Relaxed crystal structures

NiRhF7 (P-1), relaxed in r2SCAN+U:
{"group": "P-1", "cell": {"a": 8.09, "b": 5.182, "c": 6.604, "alpha": 74.09, "beta": 86.1, "gamma": 96.43}, "sites": [["Ni", "2i", 0.1702, 0.9529, -0.0041], ["Rh", "1b", 0, 0, 0.5], ["Rh", "1e", 0.5, 0.5, 0], ["F", "2i", 0.0479, 0.2571, -0.0569], ["F", "2i", 0.1654, 0.9334, 0.3058], ["F", "2i", 0.8303, 1.0469, 0.31], ["F", "2i", 0.3926, 0.1905, -0.0679], ["F", "2i", 0.2911, 0.6257, 0.0421], ["F", "2i", 0.0798, 0.357, 0.4043], ["F", "2i", 0.4817, 0.3088, 0.2777]]}

NiRhF7 (P-1), relaxed in r2SCAN+U:
{"group": "P-1", "cell": {"a": 4.782, "b": 10.335, "c": 4.607, "alpha": 89.33, "beta": 91.03, "gamma": 103.42}, "sites": [["Ni", "2i", 0.0691, 0.1439, 0.0017], ["Rh", "2i", 0.6401, 0.2854, 0.4984], ["F", "2i", 0.1664, -0.0007, 0.214], ["F", "2i", 0.3204, 0.2863, 0.243], ["F", "2i", 0.7417, 0.1501, 0.2667], ["F", "2i", 0.4068, 0.1504, 0.7229], ["F", "2i", 0.9582, 0.2858, 0.756], ["F", "2i", 0.8663, 0.4115, 0.2753], ["F", "2i", 0.5355, 0.4109, 0.727]]}
